Relaxed structures from a DFT study of the etch step (*O)GeF3 + H2O(g) → *OH + GeF3(OH)(g) (H2O breaking the last Ge-O back bond; once the site has reacted with 2 HF; Ge in place of the reacting Si atom; the site also has a dative bond to *OH) on α-cristobalite SiO2(101) with 4.9 single silanols per nm²

They can include metastable forms, forms that only their symmetry keeps from distorting, and reference structures, such as a clean host or a free molecule. Many lattices were held, and may come from another functional. Learned potentials proposed many of the starting structures, and made any amorphous part.

A slab (3 F, 1 Ge, 19 H, 64 O and 31 Si atoms), relaxed in r2SCAN+rVV10 with the first 40 atoms held:
118
Lattice="12.8567 0 0 -2.0524 12.6918 0 0 0 25" pbc="T T F"
H 7.08 2.814 6
H 3.353 5.987 6
H -0.375 9.16 6
H 8.755 12.333 6
H 1.73 0.184 6.474
H 10.859 3.357 6.474
H 7.132 6.53 6.474
H 3.405 9.703 6.474
O 5.86 1.102 7.332
O 2.133 4.275 7.332
O 11.262 7.448 7.332
O 7.535 10.621 7.332
Si 6.589 2.542 7.355
Si 2.862 5.715 7.355
Si -0.866 8.888 7.355
Si 8.264 12.061 7.355
Si 2.254 0.295 7.843
O 9.267 0.518 7.774
Si 11.383 3.467 7.843
O 5.539 3.691 7.774
Si 7.656 6.64 7.843
O 1.812 6.864 7.774
Si 3.929 9.813 7.843
O 10.941 10.037 7.774
O 0 2.816 7.898
O 9.129 5.989 7.898
O 5.402 9.162 7.898
O 1.675 12.335 7.898
Si 5.232 0.017 8.345
O 2.383 1.84 8.29
Si 1.505 3.19 8.345
O 11.512 5.013 8.29
Si 10.634 6.363 8.345
O 7.785 8.186 8.29
Si 6.907 9.536 8.345
O 4.058 11.358 8.29
O 7.806 2.577 8.414
O 4.078 5.75 8.414
O 0.351 8.923 8.414
O 9.481 12.096 8.414
Si 9.111 1.725 8.836
Si 1.648 8.061 8.847
O 10.409 2.674 8.863
Si 5.377 4.894 8.851
O 6.679 5.847 8.861
O 2.948 9.022 8.866
Si 10.78 11.239 8.853
O -0.773 12.192 8.861
O 1.503 3.873 9.797
O 10.614 7.054 9.807
O 7.014 10.119 9.831
O 5.278 0.591 9.881
O 8.935 1.108 10.33
O 5.177 4.311 10.34
O 1.423 7.446 10.323
O 10.587 10.689 10.36
H 5.554 12.051 10.605
O -0.055 2.305 11.217
Si 0.789 3.69 11.223
Si 6.18 10.052 11.217
O 5.235 11.362 11.201
O 1.557 11.789 11.238
Si 4.547 0.435 11.33
O 8.961 5.657 11.279
Si 9.899 6.972 11.254
O 5.308 8.69 11.3
O -0.211 4.921 11.516
O 3.61 1.739 11.569
O 8.987 8.268 11.553
Si 9.385 1.606 11.817
O 9.553 3.202 11.857
Si 5.625 4.607 11.872
Si 1.855 7.7 11.86
Si 10.953 11.012 11.903
O 7.089 3.987 12.149
O 5.734 6.194 12.146
O 3.333 7.142 12.138
O 1.88 9.29 12.147
O -1.753 12.592 12.17
O 10.773 0.954 12.301
O 1.958 3.688 12.332
Si 8.627 4.458 12.313
O -0.467 10.357 12.271
Si 1.1 10.669 12.288
H 7.295 0.976 12.438
Si 12.358 1.283 12.399
O 11.072 6.887 12.366
Si 4.882 7.545 12.375
O 7.258 10.086 12.426
O 5.562 0.287 12.593
Si 3.293 2.855 12.718
Si -0.487 5.989 12.706
O 8.194 1.099 12.814
O 4.551 3.87 12.83
O 0.802 6.964 12.838
Si 8.637 9.296 12.768
O 9.846 10.369 12.873
F 4.083 10.521 13.432
O -0.152 1.943 13.843
O 8.899 4.875 13.846
O 1.53 11.372 13.761
O 5.208 8.038 13.886
H 7.84 0.295 14.052
H 0.783 1.928 14.115
O 2.875 2.176 14.126
H 9.806 5.07 14.12
O 11.996 5.217 14.087
H 4.791 8.885 14.109
O 8.5 8.563 14.198
Ge 3.455 12.027 14.169
H -0.464 4.354 14.257
H 7.663 8.121 14.382
H 3.564 1.662 14.591
H 1.335 10.887 14.58
O 5.281 12.419 14.727
H 5.752 11.576 14.791
F 4.914 0.783 15.003
F 3.176 11.094 15.645

A slab (3 F, 1 Ge, 19 H, 64 O and 31 Si atoms), relaxed in r2SCAN+rVV10 with the first 40 atoms held:
118
Lattice="12.8567 0 0 -2.0524 12.6918 0 0 0 25" pbc="T T F"
H 7.08 2.814 6
H 3.353 5.987 6
H -0.375 9.16 6
H 8.755 12.333 6
H 1.73 0.184 6.474
H 10.859 3.357 6.474
H 7.132 6.53 6.474
H 3.405 9.703 6.474
O 5.86 1.102 7.332
O 2.133 4.275 7.332
O 11.262 7.448 7.332
O 7.535 10.621 7.332
Si 6.589 2.542 7.355
Si 2.862 5.715 7.355
Si -0.866 8.888 7.355
Si 8.264 12.061 7.355
Si 2.254 0.295 7.843
O 9.267 0.518 7.774
Si 11.383 3.467 7.843
O 5.539 3.691 7.774
Si 7.656 6.64 7.843
O 1.812 6.864 7.774
Si 3.929 9.813 7.843
O 10.941 10.037 7.774
O 0 2.816 7.898
O 9.129 5.989 7.898
O 5.402 9.162 7.898
O 1.675 12.335 7.898
Si 5.232 0.017 8.345
O 2.383 1.84 8.29
Si 1.505 3.19 8.345
O 11.512 5.013 8.29
Si 10.634 6.363 8.345
O 7.785 8.186 8.29
Si 6.907 9.536 8.345
O 4.058 11.358 8.29
O 7.806 2.577 8.414
O 4.078 5.75 8.414
O 0.351 8.923 8.414
O 9.481 12.096 8.414
Si 9.1 1.718 8.842
Si 5.382 4.895 8.845
Si 1.648 8.064 8.847
O 10.408 2.669 8.864
O 6.681 5.852 8.865
O 2.952 9.018 8.87
Si 10.777 11.24 8.85
O -0.771 12.188 8.865
O 1.578 3.8 9.844
O 10.658 7.007 9.825
O 6.893 10.155 9.841
O 5.301 0.606 9.854
O 8.852 1.113 10.309
O 5.2 4.308 10.334
O 1.425 7.476 10.337
O 10.559 10.679 10.348
O 1.663 11.603 11.072
Si 4.49 0.341 11.214
O 9.269 5.308 11.245
O 0.21 2.09 11.273
Si 0.946 3.522 11.302
Si 10.03 6.734 11.287
O 5.509 8.409 11.265
Si 6.269 9.844 11.297
O 3.456 1.579 11.419
O -0.077 4.721 11.635
O 9.008 7.92 11.668
O 5.215 11.035 11.661
O 10.929 0.631 11.836
Si 9.462 1.313 11.788
Si 5.745 4.455 11.85
Si 1.944 7.633 11.859
Si 11.039 10.848 11.881
O 7.218 3.838 12.02
O 3.414 7.004 12.03
O -0.361 10.141 12.053
O 9.646 2.876 12.157
O 2.059 9.215 12.247
Si 1.174 10.557 12.195
Si 12.4 1.066 12.339
Si 8.757 4.215 12.334
O 5.803 5.998 12.315
O -1.627 12.389 12.328
O 11.219 6.723 12.383
Si 4.954 7.364 12.374
O 7.431 9.852 12.412
O 5.419 0.315 12.533
O 2.091 3.52 12.469
H 4.698 10.935 12.476
H 5.895 12.57 12.501
Si 3.435 2.64 12.64
O 4.707 3.612 12.762
Si -0.338 5.849 12.769
O 0.927 6.864 12.848
Si 8.774 9.047 12.817
O 8.486 0.605 12.865
O 10.018 10.078 12.85
O 1.424 11.413 13.604
O 12.371 1.802 13.781
O 8.873 4.804 13.839
O 5.164 7.949 13.875
O 3.452 1.671 13.988
Ge 5.108 -0.001 14.242
H 9.75 5.045 14.163
O -0.655 5.124 14.188
H 4.724 8.757 14.157
H 11.589 1.564 14.343
H -0.416 4.19 14.253
O 8.659 8.417 14.297
F 4.039 11.224 14.302
H 0.953 11.193 14.418
H 9.408 0.786 14.479
H 7.866 7.915 14.51
F 6.151 1.198 14.908
H 3.346 2.055 14.865
O 10.11 1.099 15.081
H 9.67 1.719 15.671
F 2.117 12.48 15.694

A slab (18 H, 63 O and 31 Si atoms), relaxed in r2SCAN+rVV10 with the first 40 atoms held:
112
Lattice="12.8567 0 0 -2.0524 12.6918 0 0 0 25" pbc="T T F"
H 7.08 2.814 6
H 3.353 5.987 6
H -0.375 9.16 6
H 8.755 12.333 6
H 1.73 0.184 6.474
H 10.859 3.357 6.474
H 7.132 6.53 6.474
H 3.405 9.703 6.474
O 5.86 1.102 7.332
O 2.133 4.275 7.332
O 11.262 7.448 7.332
O 7.535 10.621 7.332
Si 6.589 2.542 7.355
Si 2.862 5.715 7.355
Si -0.866 8.888 7.355
Si 8.264 12.061 7.355
Si 2.254 0.295 7.843
O 9.267 0.518 7.774
Si 11.383 3.467 7.843
O 5.539 3.691 7.774
Si 7.656 6.64 7.843
O 1.812 6.864 7.774
Si 3.929 9.813 7.843
O 10.941 10.037 7.774
O 0 2.816 7.898
O 9.129 5.989 7.898
O 5.402 9.162 7.898
O 1.675 12.335 7.898
Si 5.232 0.017 8.345
O 2.383 1.84 8.29
Si 1.505 3.19 8.345
O 11.512 5.013 8.29
Si 10.634 6.363 8.345
O 7.785 8.186 8.29
Si 6.907 9.536 8.345
O 4.058 11.358 8.29
O 7.806 2.577 8.414
O 4.078 5.75 8.414
O 0.351 8.923 8.414
O 9.481 12.096 8.414
Si 9.111 1.723 8.846
O 10.409 2.681 8.862
Si 5.379 4.892 8.85
O 6.679 5.849 8.864
Si 1.65 8.065 8.853
O 2.953 9.021 8.867
Si 10.775 11.237 8.851
O -0.773 12.187 8.868
O 5.252 0.619 9.847
O 1.529 3.836 9.821
O 10.684 7.025 9.812
O 6.904 10.146 9.84
O 5.195 4.293 10.34
O 10.525 10.671 10.342
O 8.959 1.165 10.354
O 1.446 7.491 10.35
O 0.088 2.162 11.239
O 9.101 5.441 11.174
Si 9.966 6.81 11.232
Si 4.529 0.425 11.275
Si 0.85 3.593 11.258
O 5.409 8.546 11.307
Si 6.232 9.941 11.3
O 1.672 11.708 11.276
O 3.537 1.68 11.517
O 8.988 8.045 11.545
O -0.187 4.789 11.572
O 5.24 11.17 11.674
Si 9.439 1.479 11.871
Si 5.66 4.527 11.874
Si 1.901 7.687 11.893
Si 11.02 10.863 11.869
O -0.38 10.191 12.036
H 5.738 11.951 11.997
O 9.593 3.064 12.146
O 7.138 3.916 12.142
O 3.365 7.067 12.143
O 10.866 0.809 12.197
O 5.763 6.096 12.218
Si 8.675 4.38 12.323
O 1.996 9.254 12.29
O -1.679 12.426 12.252
Si 12.434 1.133 12.392
O 2.004 3.641 12.394
O 11.101 6.761 12.384
Si 4.909 7.459 12.408
O 7.411 9.955 12.408
Si 1.142 10.621 12.352
O 5.583 0.462 12.525
Si 3.325 2.76 12.711
Si -0.43 5.9 12.729
Si 8.731 9.099 12.75
H 3.939 12.282 12.658
O 8.342 0.776 12.847
H 7.434 1.124 12.809
O 4.611 3.736 12.823
O 0.834 6.904 12.829
O 9.988 10.116 12.863
O -0.144 1.815 13.846
O 8.912 5.061 13.787
O 1.311 11.348 13.805
O 5.079 8.038 13.909
H 0.779 1.786 14.146
O 2.979 1.992 14.107
H 9.82 5.009 14.123
O -0.784 5.163 14.14
O 8.427 8.311 14.139
H 8.695 7.385 14.201
H 5.976 8.213 14.22
H 3.439 1.158 14.266
H -0.413 4.285 14.289
H 1.232 10.795 14.587

A slab (18 H, 63 O and 31 Si atoms), relaxed in r2SCAN+rVV10 with the first 40 atoms held:
112
Lattice="12.8567 0 0 -2.0524 12.6918 0 0 0 25" pbc="T T F"
H 7.08 2.814 6
H 3.353 5.987 6
H -0.375 9.16 6
H 8.755 12.333 6
H 1.73 0.184 6.474
H 10.859 3.357 6.474
H 7.132 6.53 6.474
H 3.405 9.703 6.474
O 5.86 1.102 7.332
O 2.133 4.275 7.332
O 11.262 7.448 7.332
O 7.535 10.621 7.332
Si 6.589 2.542 7.355
Si 2.862 5.715 7.355
Si -0.866 8.888 7.355
Si 8.264 12.061 7.355
Si 2.254 0.295 7.843
O 9.267 0.518 7.774
Si 11.383 3.467 7.843
O 5.539 3.691 7.774
Si 7.656 6.64 7.843
O 1.812 6.864 7.774
Si 3.929 9.813 7.843
O 10.941 10.037 7.774
O 0 2.816 7.898
O 9.129 5.989 7.898
O 5.402 9.162 7.898
O 1.675 12.335 7.898
Si 5.232 0.017 8.345
O 2.383 1.84 8.29
Si 1.505 3.19 8.345
O 11.512 5.013 8.29
Si 10.634 6.363 8.345
O 7.785 8.186 8.29
Si 6.907 9.536 8.345
O 4.058 11.358 8.29
O 7.806 2.577 8.414
O 4.078 5.75 8.414
O 0.351 8.923 8.414
O 9.481 12.096 8.414
Si 9.11 1.723 8.848
O 10.408 2.68 8.863
Si 5.378 4.893 8.852
O 6.679 5.85 8.863
Si 1.649 8.064 8.854
O 2.952 9.026 8.867
Si 10.778 11.237 8.854
O -0.772 12.188 8.863
O 1.511 3.85 9.814
O 10.65 7.017 9.818
O 6.917 10.153 9.833
O 5.302 0.583 9.87
O 8.931 1.142 10.341
O 5.186 4.298 10.339
O 1.445 7.489 10.346
O 10.558 10.665 10.346
H 4.843 11.585 10.843
O 0.024 2.209 11.224
Si 0.809 3.627 11.245
O 9.103 5.42 11.214
Si 9.942 6.807 11.248
Si 4.495 0.48 11.278
O 5.465 8.494 11.289
Si 6.248 9.909 11.282
O 1.675 11.744 11.281
O 3.432 1.703 11.407
O -0.207 4.844 11.551
O 8.953 8.043 11.561
O 5.254 11.162 11.607
Si 9.381 1.433 11.876
Si 5.63 4.507 11.884
Si 1.897 7.717 11.887
Si 11.024 10.897 11.882
O 7.108 3.911 12.147
O 3.361 7.094 12.137
O -0.371 10.262 12.113
O 10.835 0.793 12.163
O 9.526 3.009 12.188
O 2.015 9.291 12.234
O -1.698 12.469 12.224
O 5.728 6.068 12.265
Si 12.39 1.161 12.371
O 1.96 3.667 12.383
Si 8.646 4.352 12.353
O 11.085 6.798 12.393
Si 4.908 7.451 12.413
O 7.379 9.972 12.427
Si 1.166 10.657 12.379
O 5.459 0.573 12.571
H 6.374 0.906 12.588
H 5.98 12.534 12.604
Si 3.264 2.745 12.653
Si -0.439 5.941 12.726
O 8.238 0.773 12.823
O 4.567 3.695 12.795
O 0.824 6.948 12.825
Si 8.717 9.118 12.756
O 9.965 10.144 12.844
O -0.197 1.838 13.828
O 8.886 5.029 13.817
O 5.076 8.08 13.893
O 1.321 11.296 13.869
O 2.896 1.947 14.025
H 0.721 1.783 14.138
O -0.782 5.19 14.13
H 3.371 1.128 14.209
H 9.791 4.969 14.157
H 5.972 8.211 14.226
O 8.407 8.354 14.154
H -0.386 4.324 14.287
H 8.736 7.454 14.265
H 2.204 11.251 14.251

A slab (18 H, 63 O and 31 Si atoms), relaxed in r2SCAN+rVV10 with the first 40 atoms held:
112
Lattice="12.8567 0 0 -2.0524 12.6918 0 0 0 25" pbc="T T F"
H 7.08 2.814 6
H 3.353 5.987 6
H -0.375 9.16 6
H 8.755 12.333 6
H 1.73 0.184 6.474
H 10.859 3.357 6.474
H 7.132 6.53 6.474
H 3.405 9.703 6.474
O 5.86 1.102 7.332
O 2.133 4.275 7.332
O 11.262 7.448 7.332
O 7.535 10.621 7.332
Si 6.589 2.542 7.355
Si 2.862 5.715 7.355
Si -0.866 8.888 7.355
Si 8.264 12.061 7.355
Si 2.254 0.295 7.843
O 9.267 0.518 7.774
Si 11.383 3.467 7.843
O 5.539 3.691 7.774
Si 7.656 6.64 7.843
O 1.812 6.864 7.774
Si 3.929 9.813 7.843
O 10.941 10.037 7.774
O 0 2.816 7.898
O 9.129 5.989 7.898
O 5.402 9.162 7.898
O 1.675 12.335 7.898
Si 5.232 0.017 8.345
O 2.383 1.84 8.29
Si 1.505 3.19 8.345
O 11.512 5.013 8.29
Si 10.634 6.363 8.345
O 7.785 8.186 8.29
Si 6.907 9.536 8.345
O 4.058 11.358 8.29
O 7.806 2.577 8.414
O 4.078 5.75 8.414
O 0.351 8.923 8.414
O 9.481 12.096 8.414
Si 9.109 1.722 8.846
Si 5.38 4.893 8.849
Si 10.775 11.238 8.848
O 10.408 2.679 8.863
O 6.68 5.849 8.866
Si 1.65 8.066 8.856
O 2.956 9.02 8.868
O -0.771 12.185 8.868
O 5.274 0.625 9.846
O 1.532 3.811 9.835
O 10.669 6.998 9.825
O 6.907 10.155 9.838
O 8.932 1.142 10.336
O 5.193 4.297 10.338
O 10.511 10.669 10.334
O 1.451 7.506 10.359
O 0.088 2.104 11.226
O 9.204 5.305 11.203
Si 4.571 0.433 11.286
Si 0.855 3.532 11.269
Si 9.992 6.721 11.257
O 5.524 8.406 11.265
Si 6.274 9.84 11.286
O 1.796 11.671 11.322
O 3.446 1.597 11.483
O -0.169 4.735 11.604
O 8.966 7.916 11.599
O 5.228 11.037 11.665
Si 11.06 10.813 11.847
Si 9.418 1.35 11.865
Si 5.679 4.463 11.873
Si 1.927 7.679 11.9
O -0.323 10.168 11.925
O 10.877 0.69 12.086
O 7.157 3.857 12.102
O 3.399 7.049 12.103
H 4.422 10.797 12.135
O 9.562 2.91 12.261
O 5.771 6.009 12.308
O 2.043 9.239 12.328
O -1.648 12.369 12.284
Si 12.42 1.058 12.357
O 1.991 3.538 12.428
Si 8.698 4.271 12.351
O 11.144 6.726 12.392
Si 4.945 7.391 12.402
O 7.457 9.914 12.383
Si 1.17 10.601 12.374
O 5.567 0.581 12.547
H 6.514 0.811 12.515
H 6.035 12.412 12.558
Si 3.336 2.678 12.69
Si -0.389 5.865 12.748
O 8.306 0.64 12.811
O 4.627 3.644 12.792
O 0.88 6.864 12.827
Si 8.764 9.037 12.754
O 10.047 10.021 12.829
O -0.248 1.754 13.822
O 8.898 4.98 13.806
O 5.09 8.07 13.863
O 1.222 11.193 13.88
H 1.035 12.13 14
O 3.101 1.902 14.115
H 0.608 1.627 14.247
H 9.794 4.923 14.171
O -0.733 5.146 14.168
H 5.98 8.197 14.216
O 8.429 8.319 14.173
H -0.364 4.267 14.316
H 8.723 7.407 14.289
H 3.888 1.784 14.656

A slab (18 H, 63 O and 31 Si atoms), relaxed in r2SCAN+rVV10 with the first 40 atoms held:
112
Lattice="12.8567 0 0 -2.0524 12.6918 0 0 0 25" pbc="T T F"
H 7.08 2.814 6
H 3.353 5.987 6
H -0.375 9.16 6
H 8.755 12.333 6
H 1.73 0.184 6.474
H 10.859 3.357 6.474
H 7.132 6.53 6.474
H 3.405 9.703 6.474
O 5.86 1.102 7.332
O 2.133 4.275 7.332
O 11.262 7.448 7.332
O 7.535 10.621 7.332
Si 6.589 2.542 7.355
Si 2.862 5.715 7.355
Si -0.866 8.888 7.355
Si 8.264 12.061 7.355
Si 2.254 0.294 7.843
O 9.266 0.518 7.774
Si 11.383 3.467 7.843
O 5.539 3.691 7.774
Si 7.656 6.64 7.843
O 1.812 6.864 7.774
Si 3.929 9.813 7.843
O 10.942 10.037 7.774
O 0 2.816 7.898
O 9.129 5.989 7.898
O 5.402 9.162 7.898
O 1.675 12.335 7.898
Si 5.232 0.017 8.345
O 2.383 1.84 8.29
Si 1.505 3.19 8.345
O 11.512 5.013 8.29
Si 10.634 6.363 8.345
O 7.785 8.186 8.29
Si 6.907 9.536 8.345
O 4.058 11.358 8.29
O 7.806 2.577 8.414
O 4.078 5.75 8.414
O 0.351 8.923 8.414
O 9.48 12.096 8.414
Si 9.109 1.723 8.841
Si 10.777 11.237 8.847
O 10.409 2.679 8.867
Si 5.379 4.893 8.852
O 6.681 5.847 8.865
Si 1.652 8.067 8.854
O 2.955 9.02 8.866
O -0.774 12.19 8.867
O 5.268 0.63 9.845
O 1.519 3.846 9.818
O 10.657 7.016 9.82
O 6.92 10.157 9.831
O 8.95 1.143 10.347
O 5.198 4.294 10.341
O 10.539 10.653 10.331
O 1.452 7.505 10.356
O 0.051 2.206 11.248
O 9.108 5.438 11.229
Si 4.528 0.485 11.273
Si 0.837 3.625 11.257
Si 9.954 6.82 11.252
O 5.524 8.453 11.275
Si 6.22 9.918 11.272
O 1.699 11.756 11.328
O 3.431 1.684 11.432
O -0.187 4.836 11.566
O 8.974 8.057 11.573
O 5.085 11.017 11.59
Si 9.463 1.446 11.844
Si 11.053 10.872 11.848
Si 5.651 4.491 11.884
Si 1.923 7.715 11.893
H 5.408 11.861 11.938
O -0.346 10.21 12.028
O 9.579 3.022 12.148
O 7.134 3.886 12.143
O 3.388 7.091 12.129
O 10.885 0.794 12.215
O -1.648 12.444 12.189
Si 8.667 4.347 12.346
O 5.751 6.046 12.279
O 2.022 9.276 12.297
Si 12.46 1.136 12.386
O 1.984 3.66 12.4
O 11.103 6.798 12.394
Si 4.941 7.44 12.404
O 7.404 10.027 12.383
Si 1.175 10.647 12.375
O 5.51 0.661 12.545
H 6.449 0.888 12.501
Si 3.29 2.733 12.666
Si -0.42 5.945 12.727
Si 8.72 9.161 12.734
O 8.303 0.712 12.756
O 4.592 3.684 12.802
O 0.853 6.934 12.833
O 9.999 10.15 12.844
H 8.545 0.447 13.649
O 8.912 4.965 13.832
O 1.292 11.338 13.849
O -0.109 1.76 13.859
O 5.108 8.068 13.886
O 2.932 1.942 14.05
H 0.824 1.748 14.131
H 9.835 4.964 14.129
O -0.779 5.214 14.141
O 8.374 8.431 14.148
H 3.416 1.122 14.216
H 6.009 8.248 14.186
H 8.766 7.568 14.322
H -0.3 4.408 14.363
H 1.356 10.75 14.606

A slab (18 H, 63 O and 31 Si atoms), relaxed in r2SCAN+rVV10 with the first 40 atoms held:
112
Lattice="12.8567 0 0 -2.0524 12.6918 0 0 0 25" pbc="T T F"
H 7.08 2.814 6
H 3.353 5.987 6
H -0.375 9.16 6
H 8.755 12.333 6
H 1.73 0.184 6.474
H 10.859 3.357 6.474
H 7.132 6.53 6.474
H 3.405 9.703 6.474
O 5.86 1.102 7.332
O 2.133 4.275 7.332
O 11.262 7.448 7.332
O 7.535 10.621 7.332
Si 6.589 2.542 7.355
Si 2.862 5.715 7.355
Si -0.866 8.888 7.355
Si 8.264 12.061 7.355
Si 2.254 0.295 7.843
O 9.267 0.518 7.774
Si 11.383 3.467 7.843
O 5.539 3.691 7.774
Si 7.656 6.64 7.843
O 1.812 6.864 7.774
Si 3.929 9.813 7.843
O 10.941 10.037 7.774
O 0 2.816 7.898
O 9.129 5.989 7.898
O 5.402 9.162 7.898
O 1.675 12.335 7.898
Si 5.232 0.017 8.345
O 2.383 1.84 8.29
Si 1.505 3.19 8.345
O 11.512 5.013 8.29
Si 10.634 6.363 8.345
O 7.785 8.186 8.29
Si 6.907 9.536 8.345
O 4.058 11.358 8.29
O 7.806 2.577 8.414
O 4.078 5.75 8.414
O 0.351 8.923 8.414
O 9.481 12.096 8.414
Si 9.108 1.72 8.848
Si 5.378 4.892 8.849
Si 10.778 11.24 8.845
O 10.408 2.677 8.863
O 6.68 5.848 8.867
Si 1.647 8.066 8.854
O 2.956 9.022 8.873
O -0.768 12.187 8.867
O 5.303 0.632 9.841
O 1.548 3.81 9.833
O 10.649 6.985 9.834
O 6.9 10.144 9.843
O 8.927 1.126 10.332
O 5.176 4.299 10.336
O 10.541 10.676 10.334
O 1.426 7.513 10.354
O 0.087 2.092 11.188
Si 4.641 0.443 11.302
Si 0.866 3.511 11.261
O 9.228 5.301 11.268
Si 10.017 6.716 11.295
O 5.603 8.357 11.28
Si 6.344 9.798 11.319
O 2.017 11.61 11.357
O 3.436 1.517 11.507
H 4.392 10.936 11.489
O -0.154 4.709 11.606
O 9.007 7.916 11.668
Si -1.716 10.837 11.827
O 5.29 10.934 11.842
Si 9.434 1.328 11.858
Si 5.683 4.421 11.868
Si 1.949 7.637 11.882
O -0.219 10.236 11.855
O 7.16 3.797 12.037
O 3.43 7.006 11.992
O 10.894 0.661 12.057
O 9.576 2.886 12.247
Si 12.43 1.055 12.331
O 5.784 5.957 12.346
O -1.599 12.392 12.273
O 1.998 3.483 12.422
Si 8.685 4.231 12.365
O 11.203 6.718 12.392
Si 4.963 7.338 12.376
O 2.087 9.181 12.368
O 7.54 9.913 12.388
Si 1.271 10.581 12.38
O 5.642 0.718 12.526
H 6.612 0.841 12.523
H 6.074 12.378 12.622
Si 3.342 2.627 12.695
O 8.334 0.62 12.823
O 4.626 3.601 12.778
Si -0.354 5.832 12.76
O 0.935 6.813 12.83
Si 8.866 9.071 12.806
O 10.166 10.031 12.825
O -0.258 1.774 13.789
O 8.754 4.863 13.854
O 5.151 7.938 13.874
O 1.294 11.168 13.887
H 1.096 12.102 14.018
O 3.122 1.86 14.126
H 4.668 8.732 14.12
H 0.588 1.643 14.232
O -0.665 5.114 14.182
H 9.623 5.071 14.218
H -0.436 4.18 14.26
O 8.728 8.468 14.295
H 7.944 7.947 14.494
H 3.897 1.817 14.695
